Relaxed structures: C2/m CuAl(10-1) on P-1 In4Sn3O12(001)

2 cells of CuAl(10-1) on 2 of In4Sn3O12(001), with [010] along [110]; the film is strained by −0.6% and −3.4% in the plane and +1.6% along its normal. The learned potential PET-MAD placed the film on the substrate, for up to three pairs of terminations. DFT then relaxed up to 6 Å on each side of the interface, with the rest of the substrate held and the rest of the film rigid, and the same atoms of each slab alone.

The strained slab of C2/m CuAl(10-1) alone (40 Al and 40 Cu atoms), relaxed in r2SCAN+rVV10:
80
Lattice="5.1666 6.1835 0 -7.1886 6.1835 0 0 0 25.92" pbc="T T F"
Al -0.449 2.667 6.498
Al 2.134 5.758 6.498
Cu -5.7 7.197 6.704
Cu -3.116 10.288 6.704
Al -3.808 5.567 7.14
Al -1.225 8.659 7.14
Al 1.968 3.25 7.536
Al 4.552 6.342 7.536
Cu -3.442 7.903 7.64
Cu -0.859 10.995 7.64
Cu -1.61 6.335 7.839
Cu 0.973 9.427 7.839
Cu 0.235 4.75 7.91
Cu 2.819 7.841 7.91
Al -1.983 4.002 8.566
Al 0.6 7.093 8.566
Cu -0.064 2.355 8.954
Cu 2.519 5.447 8.954
Al -5.411 6.933 9.136
Al -2.827 10.024 9.136
Al -2.737 7.316 9.899
Al -0.153 10.408 9.899
Cu -0.772 5.622 10.13
Cu 1.811 8.714 10.13
Al 1.19 3.933 10.362
Al 3.773 7.025 10.362
Cu -1.097 3.248 11.126
Cu 1.486 6.34 11.126
Al -2.858 4.76 11.202
Al -0.275 7.851 11.202
Cu 0.736 1.67 11.265
Cu 3.32 4.762 11.265
Cu -4.61 6.272 11.358
Cu -2.027 9.363 11.358
Al -4.284 8.648 12.079
Al -1.701 11.74 12.079
Cu -2.347 6.974 12.353
Cu 0.236 10.066 12.353
Al -0.428 5.338 12.565
Al 2.156 8.429 12.565
Al -0.363 2.61 13.351
Al 2.22 5.702 13.351
Cu -5.633 7.152 13.565
Cu -3.05 10.244 13.565
Al -3.692 5.475 13.841
Al -1.109 8.566 13.841
Cu -3.383 7.868 14.516
Cu -0.799 10.959 14.516
Cu -1.539 6.285 14.649
Cu 1.044 9.377 14.649
Al 2.058 3.193 14.722
Al 4.641 6.285 14.722
Cu 0.3 4.703 14.788
Cu 2.883 7.795 14.788
Al -1.992 4.02 15.532
Al 0.592 7.112 15.532
Cu -0.04 2.341 15.779
Cu 2.543 5.433 15.779
Al -5.267 6.84 15.998
Al -2.684 9.931 15.998
Al -2.589 7.219 16.747
Al -0.006 10.311 16.747
Cu -0.74 5.604 16.956
Cu 1.843 8.696 16.956
Al 1.181 3.954 17.357
Al 3.764 7.046 17.357
Cu 0.805 1.623 18.037
Cu -1.042 3.21 18.025
Cu 3.388 4.714 18.037
Cu 1.542 6.302 18.025
Cu -4.553 6.239 18.243
Cu -1.97 9.331 18.243
Al -2.779 4.713 18.372
Al -0.196 7.805 18.372
Al -4.198 8.584 18.734
Al -1.615 11.675 18.734
Cu -2.301 6.952 19.163
Cu 0.282 10.043 19.163
Al -0.351 5.287 19.373
Al 2.232 8.378 19.373

The interface (40 Al, 40 Cu, 32 In, 96 O and 24 Sn atoms), relaxed in r2SCAN+rVV10:
232
Lattice="5.1666 6.1835 0 -7.1886 6.1835 0 0 0 51.2" pbc="T T F"
O -6.968 6.441 6.897
O -0.79 6.442 6.897
O -4.301 7.819 7.028
O 1.877 7.819 7.028
Sn -2.446 7.242 7.431
Sn 3.732 7.242 7.431
O -1.175 3.173 7.628
O -2.186 9.357 7.628
In -3.239 3.551 7.935
In 2.939 3.552 7.935
O -3.585 5.561 8.237
O 2.593 5.561 8.237
In -5.605 6.718 8.471
In 0.573 6.718 8.471
O 1.408 2.676 9.029
O 0.397 8.859 9.029
O -0.877 1.22 9.399
O -1.887 7.404 9.399
Sn -0.455 3.22 9.56
Sn -1.466 9.403 9.56
O -0.201 5.202 9.798
O -1.212 11.386 9.798
O -2.459 3.621 10.118
O -3.47 9.805 10.118
In -2.764 5.779 10.378
In 3.414 5.779 10.378
O -4.552 6.997 10.567
O 1.626 6.997 10.567
O 0.324 3.021 11.45
Sn -4.796 8.829 11.438
Sn 1.382 8.829 11.438
O -0.687 9.204 11.45
In -5.782 5.579 11.879
In 0.395 5.579 11.879
O -3.869 4.69 12.091
O 2.308 4.69 12.091
O -1.661 6.209 12.095
O 4.517 6.209 12.095
O -2.318 2.848 12.992
O -5.538 7.512 12.988
O 0.64 7.512 12.988
O -3.329 9.031 12.992
In -0.429 1.951 13.169
In -1.44 8.135 13.169
O -0.325 4.611 13.705
Sn -2.413 4.865 13.652
Sn 3.765 4.865 13.652
O -1.336 10.794 13.705
O -2.722 6.713 14.458
O 3.455 6.713 14.458
In -4.565 7.953 14.777
In 1.612 7.953 14.777
O -3.75 3.975 14.966
O 2.428 3.975 14.966
O 0.267 2.336 15.213
O -0.744 8.519 15.213
Sn 0.493 4.346 15.591
Sn -0.518 10.529 15.591
O -5.316 6.324 16.031
O 0.862 6.324 16.031
O -1.417 4.826 16.1
O -2.428 11.009 16.1
In -0.678 0.782 16.366
In -1.689 6.966 16.366
O -3.55 8.162 16.677
O 2.628 8.162 16.677
In -2.761 3.92 17.448
In -3.773 10.104 17.448
O 1.243 4.09 17.511
O 0.232 10.274 17.511
Sn -4.705 6.848 17.957
Sn 1.473 6.848 17.957
O 0.477 1.328 18.059
O -2.873 6 18.105
O 3.305 6 18.105
O -0.534 7.511 18.059
O -1.232 3.953 19.057
O -4.581 8.625 19.103
O 1.596 8.625 19.103
O -2.243 10.136 19.057
Sn 0.6 3.104 19.205
Sn -0.411 9.287 19.205
O -5.347 5.862 19.651
O 0.83 5.862 19.651
In -1.343 6.032 19.714
In 4.834 6.032 19.714
O -0.555 1.79 20.484
O -1.566 7.974 20.484
In -2.416 2.986 20.796
In -3.427 9.17 20.796
O 1.211 3.628 21.131
O -2.688 5.126 21.062
O 3.49 5.126 21.062
O 0.2 9.812 21.131
Sn -4.597 5.607 21.571
Sn 1.58 5.607 21.571
O -4.371 7.616 21.949
O 1.806 7.616 21.949
O -6.532 5.978 22.196
O -0.355 5.978 22.196
In 0.461 1.999 22.385
In -0.55 8.183 22.385
O -1.382 3.239 22.704
O -2.393 9.423 22.704
Sn -1.692 5.087 23.51
O -3.78 5.342 23.457
O 2.398 5.342 23.457
Sn -2.703 11.271 23.51
In -3.676 8.001 23.992
In 2.502 8.001 23.992
O -0.776 0.921 24.169
O 1.433 2.44 24.174
O -1.787 7.104 24.169
O 0.422 8.623 24.174
O -2.453 3.74 25.064
O -0.26 5.243 25.119
O -3.462 9.948 25.096
O -1.236 11.453 25.063
In -4.533 4.353 25.218
In 1.671 4.398 25.25
Sn 0.681 1.101 25.678
O 1.776 6.929 25.705
Sn -0.329 7.266 25.74
O -4.438 7.114 25.879
O 0.429 2.941 26.545
O -0.697 9.113 26.508
In -1.449 4.183 26.829
In -2.476 10.415 26.874
O 4.512 6.43 27.001
O -1.69 6.387 27.118
O -3.891 4.778 27.262
O 2.4 4.783 27.395
Sn 2.612 6.813 27.596
Sn -3.621 6.716 27.757
O -2.392 2.631 27.954
O 0.651 7.199 27.986
O -3.385 8.747 28.174
In 0.409 9.358 28.342
In 1.485 3.15 28.377
O -5.513 7.144 28.382
O -1.456 10.562 28.745
O -0.52 4.248 28.784
In -0.601 6.291 29.348
O -2.707 6.274 29.736
O 3.21 6.938 29.658
In -6.535 6.207 29.883
Sn -1.837 2.919 29.999
O -0.771 8.349 30.053
Sn -2.65 9.262 30.054
O -3.796 3.443 30.196
O 1.255 2.765 30.395
O 0.999 5.526 30.657
Al 2.664 6.05 31.11
Al 0.108 9.227 31.449
Al 0.534 3.967 31.453
Al -2.964 6.352 31.54
Cu -4.745 8.066 31.704
Cu -2.396 11.167 31.794
Cu -5.18 5.609 32.503
Cu -1.428 2.66 32.657
Cu -2.529 8.716 32.654
Al 0.298 1.02 32.804
Cu -3.335 4.2 32.871
Cu -0.748 7.21 32.863
Al 2.923 4.07 33.054
Cu 1.124 5.652 33.251
Al 1.473 8.037 33.54
Al -1.187 4.971 33.6
Cu 0.766 3.24 33.844
Cu 3.394 6.416 33.756
Al -4.511 7.718 34.076
Al -1.842 10.878 34.108
Al -4.444 5.114 34.878
Al -1.88 8.207 34.905
Cu -2.471 3.421 35.058
Cu 0.025 6.587 35.189
Al -0.549 1.758 35.374
Al 2.026 4.875 35.488
Cu -0.249 4.147 36.083
Cu 2.351 7.263 36.074
Cu 1.592 2.574 36.208
Al -2.023 5.649 36.183
Cu 4.192 5.676 36.191
Al 0.598 8.787 36.162
Cu -3.765 7.178 36.314
Cu -1.171 10.272 36.34
Al -6.019 6.472 37.056
Al -3.436 9.564 37.056
Cu -4.082 4.798 37.33
Cu -1.499 7.889 37.33
Al -2.162 3.161 37.542
Al 0.421 6.253 37.542
Al 0.485 3.525 38.328
Al 3.069 6.617 38.328
Cu -4.785 8.068 38.542
Cu -2.201 11.16 38.542
Al -2.843 6.39 38.818
Al -0.26 9.482 38.818
Cu -5.117 5.691 39.493
Cu -2.534 8.783 39.493
Cu -3.274 4.109 39.626
Cu -0.69 7.2 39.626
Al 0.323 1.017 39.699
Al 2.906 4.108 39.699
Cu -1.435 2.527 39.765
Cu 1.148 5.618 39.765
Al -1.143 4.935 40.509
Al 1.44 8.027 40.509
Cu 0.808 3.257 40.756
Cu 3.392 6.348 40.756
Al -4.418 7.755 40.975
Al -1.835 10.847 40.975
Al -4.324 5.042 41.724
Al -1.741 8.134 41.724
Cu -2.475 3.428 41.933
Cu 0.108 6.519 41.933
Al -0.554 1.777 42.334
Al 2.029 4.869 42.334
Cu 1.654 2.538 43.014
Cu -0.193 4.125 43.002
Cu 4.237 5.63 43.014
Cu 2.39 7.217 43.002
Cu -3.704 7.154 43.22
Cu -1.121 10.246 43.22
Al -1.931 5.628 43.349
Al 0.652 8.72 43.349
Al -5.933 6.407 43.711
Al -3.349 9.499 43.711
Cu -4.036 4.775 44.139
Cu -1.453 7.867 44.139
Al -2.086 3.11 44.35
Al 0.497 6.202 44.35

The interface (40 Al, 40 Cu, 32 In, 96 O and 24 Sn atoms), relaxed in r2SCAN+rVV10:
232
Lattice="5.1666 6.1835 0 -7.1886 6.1835 0 0 0 51.2" pbc="T T F"
O -6.968 6.441 6.792
O -0.79 6.442 6.792
O -4.301 7.819 6.923
O 1.877 7.819 6.923
Sn -2.446 7.242 7.326
Sn 3.732 7.242 7.326
O -1.175 3.173 7.523
O -2.186 9.357 7.523
In -3.239 3.551 7.83
In 2.939 3.552 7.83
O -3.585 5.561 8.132
O 2.593 5.561 8.132
In -5.605 6.718 8.366
In 0.573 6.718 8.366
O 1.408 2.676 8.924
O 0.397 8.859 8.924
O -0.877 1.22 9.294
O -1.887 7.404 9.294
Sn -0.455 3.22 9.455
Sn -1.466 9.403 9.455
O -0.201 5.202 9.693
O -1.212 11.386 9.693
O -2.459 3.621 10.013
O -3.47 9.805 10.013
In -2.764 5.779 10.273
In 3.414 5.779 10.273
O -4.552 6.997 10.462
O 1.626 6.997 10.462
O 0.324 3.021 11.345
Sn -4.796 8.829 11.332
Sn 1.382 8.829 11.332
O -0.687 9.204 11.345
In -5.782 5.579 11.774
In 0.395 5.579 11.774
O -3.869 4.69 11.986
O 2.308 4.69 11.986
O -1.661 6.209 11.99
O 4.517 6.209 11.99
O -2.318 2.848 12.887
O -5.538 7.512 12.883
O 0.64 7.512 12.883
O -3.329 9.031 12.887
In -0.429 1.951 13.064
In -1.44 8.135 13.064
Sn -2.413 4.865 13.547
Sn 3.765 4.865 13.547
O -0.325 4.611 13.6
O -1.336 10.794 13.6
O -2.722 6.713 14.353
O 3.455 6.713 14.353
In -4.565 7.953 14.672
In 1.612 7.953 14.672
O -3.75 3.975 14.861
O 2.428 3.975 14.861
O 0.267 2.336 15.107
O -0.744 8.519 15.107
Sn 0.493 4.346 15.486
Sn -0.518 10.529 15.486
O -5.316 6.324 15.926
O 0.862 6.324 15.926
O -1.417 4.826 15.995
O -2.428 11.009 15.995
In -0.678 0.782 16.26
In -1.689 6.966 16.26
O -3.55 8.162 16.572
O 2.628 8.162 16.572
In -2.761 3.92 17.343
In -3.773 10.104 17.343
O 1.243 4.09 17.406
O 0.232 10.274 17.406
Sn -4.705 6.848 17.852
Sn 1.473 6.848 17.852
O 0.477 1.328 17.954
O -2.873 6 18
O 3.305 6 18
O -0.534 7.511 17.954
O -1.232 3.953 18.952
O -4.581 8.625 18.997
O 1.596 8.625 18.997
O -2.243 10.136 18.952
Sn 0.6 3.104 19.1
Sn -0.411 9.287 19.1
O -5.347 5.862 19.545
O 0.83 5.862 19.545
In -1.343 6.032 19.609
In 4.834 6.032 19.609
O -0.555 1.79 20.379
O -1.566 7.974 20.379
In -2.416 2.986 20.691
In -3.427 9.17 20.691
O 1.211 3.628 21.026
O -2.688 5.126 20.956
O 3.49 5.126 20.956
O 0.2 9.812 21.026
Sn -4.597 5.607 21.466
Sn 1.58 5.607 21.466
O -4.371 7.616 21.844
O 1.806 7.616 21.844
O -6.532 5.978 22.09
O -0.355 5.978 22.09
In 0.461 1.999 22.279
In -0.55 8.183 22.279
O -1.382 3.239 22.599
O -2.393 9.423 22.599
Sn -1.692 5.087 23.405
O -3.78 5.342 23.352
O 2.398 5.342 23.352
Sn -2.703 11.271 23.405
In -3.676 8.001 23.887
In 2.502 8.001 23.887
O -0.776 0.921 24.064
O 1.433 2.44 24.068
O -1.787 7.104 24.064
O 0.422 8.623 24.068
O -1.191 11.381 24.944
O -2.435 3.74 24.952
O -0.218 5.241 24.951
O -3.443 9.93 25.018
In -4.468 4.366 25.152
In 1.687 4.358 25.171
Sn -0.297 7.282 25.522
Sn 0.673 1.08 25.569
O -4.425 7.045 25.702
O 1.743 7.126 25.809
O 0.349 2.894 26.531
O -0.474 9.008 26.638
In -1.41 4.177 26.688
O 4.5 6.254 26.736
In -2.282 10.327 26.738
O -1.449 6.363 27.045
O -3.767 4.825 27.199
O 1.98 4.886 27.283
Sn 2.752 6.75 27.564
Sn -3.659 6.82 27.573
O -2.278 2.664 27.912
O -3.507 8.936 27.889
O -5.558 7.152 28.226
In 1.493 3.126 28.359
In 0.564 9.518 28.528
O -1.392 10.396 28.776
In -0.736 6.527 29.067
O 1.32 7.149 29.076
O -0.482 4.495 29.269
O 3.835 6.422 29.348
O -2.78 6.93 29.384
In -6.425 6.072 29.829
Sn -2.644 8.986 29.887
Sn -1.893 2.994 29.957
O -3.557 4.221 30.156
O -0.673 8.23 30.311
O 0.582 2.585 30.4
Al 2.49 6.65 30.487
O 1.903 4.948 30.576
Al 0.299 4.298 30.976
Al 0.269 1.688 31.941
Al -3.45 4.518 31.954
Al 2.735 4.58 32.125
Al -0.657 7.731 32.094
Cu -5.234 6.151 32.166
Cu -2.644 9.257 32.351
Cu -1.039 5.245 32.821
Cu -2.86 6.782 33.021
Cu 3.31 6.859 32.958
Cu 1.469 8.391 33.145
Al -2.107 11.482 33.147
Cu -0.33 9.952 33.164
Al -4.633 8.281 33.293
Cu 0.787 3.686 33.418
Al -1.553 3.035 33.893
Al 1.061 6.101 33.919
Cu 0.402 1.279 34.343
Cu 3.07 4.367 34.448
Al -4.81 5.778 34.531
Al -2.176 8.852 34.601
Al -2.139 6.155 35.244
Al 0.461 9.281 35.315
Cu 2.41 7.599 35.405
Cu -0.253 4.549 35.469
Al 1.7 2.853 35.871
Al 4.31 5.944 35.864
Cu -0.558 2.152 36.536
Al -2.311 3.647 36.601
Cu 2.024 5.248 36.555
Al 0.298 6.768 36.58
Cu -5.899 6.75 36.655
Cu -3.315 9.84 36.681
Cu -4.053 5.18 36.768
Cu -1.472 8.247 36.803
Al -3.742 7.555 37.469
Al -1.159 10.647 37.469
Cu -1.805 5.88 37.743
Cu 0.779 8.972 37.743
Al 0.115 4.244 37.956
Al 2.698 7.336 37.956
Al 0.179 1.517 38.742
Al 2.763 4.608 38.742
Cu -5.091 6.059 38.955
Cu -2.507 9.151 38.955
Al -3.15 4.381 39.231
Al -0.566 7.473 39.231
Cu -2.838 6.771 39.884
Cu -0.255 9.863 39.884
Cu -0.99 5.186 40.044
Cu 1.593 8.277 40.044
Al -4.587 8.284 40.101
Al -2.003 11.376 40.101
Cu 0.831 3.62 40.227
Cu 3.414 6.711 40.227
Al -1.476 2.948 40.976
Al 1.108 6.04 40.976
Cu 0.543 1.214 41.096
Cu 3.126 4.306 41.096
Al -4.707 5.732 41.384
Al -2.123 8.824 41.384
Al -2.031 6.118 42.097
Al 0.552 9.21 42.097
Cu -0.222 4.531 42.557
Cu 2.362 7.623 42.557
Al 1.699 2.883 42.717
Al 4.283 5.975 42.717
Cu -0.513 2.126 43.154
Cu 2.07 5.218 43.154
Cu -5.856 6.729 43.377
Cu -3.273 9.821 43.377
Cu -4.011 5.15 43.63
Cu -1.428 8.242 43.63
Al -2.206 3.602 43.788
Al 0.378 6.694 43.788
Al -3.679 7.516 44.041
Al -1.096 10.608 44.041
Cu -1.812 5.916 44.478
Cu 0.771 9.007 44.478

The strained slab of C2/m CuAl(10-1) alone (40 Al and 40 Cu atoms), relaxed in r2SCAN+rVV10:
80
Lattice="5.1666 6.1835 0 -7.1886 6.1835 0 0 0 26.88" pbc="T T F"
Al -0.037 4.287 6.847
Al -2.08 2.418 6.892
Al 2.634 4.625 7.327
Al 0.271 1.519 7.37
Cu -5.12 6.1 7.672
Cu -2.568 9.189 7.66
Al -3.241 4.517 7.898
Al -0.695 7.566 8.152
Al -2.095 11.426 8.419
Al -4.637 8.342 8.503
Cu -0.312 9.93 8.63
Cu -2.906 6.807 8.669
Cu 3.353 6.784 8.703
Cu -1.078 5.244 8.846
Cu 1.512 8.372 8.783
Cu 0.81 3.617 9.069
Al 1.146 6.025 9.513
Al -1.449 2.918 9.611
Cu 3.068 4.401 9.846
Cu 0.469 1.24 9.89
Al -4.857 5.819 10.087
Al -2.28 8.963 10.087
Al -2.194 6.225 10.88
Al 0.413 9.31 10.854
Cu -0.252 4.562 11.124
Cu 2.363 7.611 11.065
Al 4.319 5.937 11.317
Al 1.743 2.842 11.353
Cu -0.555 2.161 12.07
Cu 2.027 5.255 12.069
Al -2.327 3.664 12.185
Cu -5.914 6.761 12.219
Al 0.275 6.775 12.173
Cu -3.328 9.868 12.211
Cu -4.072 5.184 12.316
Cu -1.488 8.284 12.313
Al -3.748 7.567 13.024
Al -1.164 10.659 13.024
Cu -1.811 5.893 13.298
Cu 0.773 8.985 13.298
Al 0.109 4.257 13.511
Al 2.692 7.348 13.511
Al 0.174 1.529 14.297
Al 2.757 4.621 14.297
Cu -5.097 6.071 14.51
Cu -2.513 9.163 14.51
Al -3.155 4.394 14.786
Al -0.572 7.485 14.786
Cu -2.844 6.784 15.439
Cu -0.26 9.876 15.439
Cu -0.996 5.198 15.599
Cu 1.588 8.29 15.599
Al -4.592 8.296 15.656
Al -2.009 11.388 15.656
Cu 0.825 3.632 15.782
Cu 3.408 6.724 15.782
Al -1.481 2.961 16.531
Al 1.102 6.052 16.531
Cu 0.537 1.227 16.651
Cu 3.12 4.318 16.651
Al -4.712 5.745 16.939
Al -2.129 8.837 16.939
Al -2.037 6.131 17.652
Al 0.546 9.223 17.652
Cu -0.227 4.543 18.112
Cu 2.356 7.635 18.112
Al 1.694 2.895 18.272
Al 4.277 5.987 18.272
Cu -0.519 2.138 18.709
Cu 2.064 5.23 18.709
Cu -5.862 6.742 18.931
Cu -3.279 9.833 18.931
Cu -4.017 5.163 19.185
Cu -1.434 8.255 19.185
Al -2.211 3.614 19.343
Al 0.372 6.706 19.343
Al -3.685 7.529 19.596
Al -1.102 10.62 19.596
Cu -1.818 5.928 20.033
Cu 0.765 9.02 20.033
